Relaxed structures: P42/mnm SnO2(110) on P42/mnm MgSb2O6(001)

2 cells of SnO2(110) on 2 of MgSb2O6(001), with [001] along [110]; the film is strained by +2.6% and −2.1% in the plane and −0.7% along its normal. The learned potential PET-MAD placed the film on the substrate, for up to three pairs of terminations. DFT then relaxed up to 6 Å on each side of the interface, with the rest of the substrate held and the rest of the film rigid, and the same atoms of each slab alone.

The interface (8 Mg, 96 O, 16 Sb and 24 Sn atoms), relaxed in r2SCAN+rVV10:
144
Lattice="4.6503 4.6503 0 -4.6503 4.6503 0 0 0 51.84" pbc="T T F"
O -1.277 3.37 6.815
O -3.37 5.928 6.819
O 1.28 5.928 6.819
O -1.277 8.02 6.815
Sb 0 0 7.254
Sb 0 4.65 7.254
Mg 2.325 2.324 8.429
Mg 2.325 6.974 8.429
O 0.914 3.735 8.73
O -0.915 5.564 8.731
O 3.736 5.564 8.731
O 0.915 8.385 8.73
O -1.405 3.246 10.226
O 3.245 3.246 10.226
O -3.246 6.054 10.227
O 1.405 6.054 10.227
Sb -4.649 4.649 10.266
Sb 0.001 4.649 10.266
O -0.921 0.924 11.731
Sb -2.325 2.325 11.725
O -3.727 3.727 11.732
O 0.923 3.727 11.732
O -0.921 5.574 11.731
Sb -2.324 6.975 11.725
Mg 0 0 13.295
O 1.437 1.437 13.295
O -1.437 3.213 13.295
O 3.213 3.213 13.295
Mg 0 4.65 13.295
O 1.437 6.087 13.295
Sb -2.325 2.325 14.845
Sb 2.325 2.325 14.845
O -0.921 0.921 14.88
O -3.729 3.729 14.88
O 0.921 3.729 14.88
O -0.921 5.571 14.88
O 1.404 1.404 16.336
O -1.404 3.246 16.336
O 3.246 3.246 16.336
O 1.404 6.055 16.336
Sb 0 0 16.371
Sb 0 4.65 16.371
O -0.888 0.888 17.922
Mg -2.325 2.325 17.922
Mg 2.325 2.325 17.922
O -3.762 3.762 17.922
O 0.888 3.762 17.922
O -0.888 5.539 17.922
O 1.379 1.415 19.506
O -1.394 3.231 19.507
Sb 0.001 4.63 19.471
Sb 4.628 4.649 19.475
O 1.394 6.057 19.508
O -1.405 7.892 19.513
O -3.676 3.78 20.948
O -0.909 5.58 20.934
O -0.903 0.955 20.989
O 0.962 3.78 20.981
Sb -2.345 6.951 21.01
Sb 2.303 6.969 20.988
O -1.399 3.283 22.446
O -1.264 7.876 22.382
Mg -4.47 4.703 22.573
Mg -0.023 4.816 22.558
O -3.057 6.143 22.66
O 1.421 6.267 22.671
O 0.496 3.561 23.95
Sb 2.35 3.165 24.048
O 3.386 5.053 23.966
Sb -1.815 2.284 24.063
O -2.895 3.668 24.829
O -1.039 6.626 24.871
O -0.88 1.99 25.82
O 1.912 3.935 25.9
Sn -2.952 4.011 26.906
O -2.862 6.085 26.942
Sn -0.786 6.502 26.913
Sn 0.478 2.986 27.049
O -0.914 4.442 26.954
O 1.3 6.593 26.966
O -0.341 8.544 27.024
Sn 2.834 5.267 27.142
O -0.705 1.85 28.337
O 1.647 4.085 28.362
O -2.965 4.061 28.998
O -0.745 6.474 28.996
O 1.357 2.042 30.348
O 3.702 4.393 30.319
Sn -1.859 5.274 30.305
O 1.889 6.166 30.332
Sn 0.468 7.602 30.298
Sn -0.702 1.805 30.362
O -0.422 3.859 30.354
Sn 1.638 4.103 30.369
O -3.021 4.117 31.622
O -0.696 6.442 31.622
O -0.696 1.792 32.371
O 1.629 4.117 32.371
Sn 0.465 2.956 33.665
Sn -3.022 4.119 33.665
O -0.964 4.38 33.665
Sn 2.79 5.281 33.665
O -2.754 6.182 33.663
Sn -0.697 6.444 33.665
O 1.361 6.706 33.665
O -0.429 8.507 33.663
O -0.696 1.792 34.958
O 1.629 4.117 34.958
O -3.021 4.117 35.708
O -0.696 6.442 35.708
Sn -0.697 1.794 37.001
O 1.361 2.055 37.001
O -0.429 3.857 37
Sn 1.628 4.119 37.001
O 3.686 4.38 37.001
Sn -1.86 5.281 37.001
O 1.896 6.182 37
Sn 0.465 7.606 37.001
O -3.021 4.117 38.294
O -0.696 6.442 38.294
O -0.696 1.792 39.044
O 1.629 4.117 39.044
Sn 0.467 2.954 40.28
O -0.955 4.375 40.323
Sn 2.792 5.279 40.28
O -2.763 6.183 40.322
O 1.371 6.701 40.323
O -0.438 8.509 40.322
Sn -3.021 4.117 40.375
Sn -0.696 6.442 40.375
O -0.695 1.79 41.586
O 1.631 4.115 41.586
O -3.021 4.113 42.409
O -0.696 6.439 42.409
Sn -0.693 1.79 43.569
Sn 1.632 4.115 43.569
O 1.329 2.094 43.835
O -0.388 3.81 43.835
O 3.654 4.419 43.835
O 1.937 6.135 43.835
Sn -1.856 5.276 43.861
Sn 0.469 7.601 43.861
O -3.015 4.109 44.997
O -0.69 6.434 44.997

The strained slab of P42/mnm SnO2(110) alone (48 O and 24 Sn atoms), relaxed in r2SCAN+rVV10:
72
Lattice="4.6503 4.6503 0 -4.6503 4.6503 0 0 0 33.6" pbc="T T F"
O -0.711 1.821 7.138
O 1.617 4.144 7.138
Sn 0.464 2.971 8.274
O -0.998 4.435 8.336
Sn 2.79 5.296 8.274
O -2.721 6.156 8.297
O 1.326 6.759 8.336
O -0.395 8.482 8.297
Sn -3.023 4.134 8.568
Sn -0.699 6.46 8.568
O -0.687 1.798 9.729
O 1.638 4.122 9.729
O -3.028 4.138 10.543
O -0.703 6.464 10.543
Sn -0.696 1.806 11.756
O 1.371 2.064 11.814
O -0.441 3.875 11.803
Sn 1.629 4.131 11.756
O 3.696 4.389 11.814
O 1.884 6.2 11.804
Sn -1.86 5.295 11.853
Sn 0.465 7.62 11.853
O -3.022 4.131 13.089
O -0.697 6.457 13.089
O -0.697 1.807 13.839
O 1.628 4.132 13.839
Sn 0.465 2.97 15.133
Sn -3.023 4.133 15.133
O -0.965 4.395 15.133
Sn 2.79 5.295 15.133
O -2.755 6.197 15.131
Sn -0.698 6.459 15.133
O 1.361 6.72 15.133
O -0.43 8.522 15.131
O -0.697 1.806 16.426
O 1.629 4.131 16.426
O -3.022 4.132 17.175
O -0.697 6.457 17.175
Sn -0.698 1.808 18.469
O 1.361 2.07 18.469
O -0.43 3.872 18.468
Sn 1.627 4.133 18.469
O 3.686 4.395 18.469
Sn -1.86 5.295 18.469
O 1.895 6.197 18.468
Sn 0.465 7.621 18.469
O -3.022 4.131 19.762
O -0.697 6.457 19.762
O -0.697 1.807 20.512
O 1.628 4.132 20.512
Sn 0.466 2.969 21.748
Sn 2.791 5.294 21.748
Sn -3.022 4.131 21.843
O -0.955 4.39 21.791
O -2.764 6.198 21.79
Sn -0.696 6.456 21.843
O 1.37 6.715 21.791
O -0.439 8.523 21.79
O -0.695 1.805 23.054
O 1.63 4.13 23.054
O -3.021 4.128 23.877
O -0.696 6.453 23.877
Sn -0.694 1.805 25.037
Sn 1.632 4.13 25.037
O 1.329 2.108 25.303
O -0.389 3.824 25.302
O 3.654 4.434 25.303
Sn -1.857 5.29 25.329
O 1.936 6.149 25.302
Sn 0.468 7.615 25.329
O -3.016 4.124 26.465
O -0.691 6.449 26.465
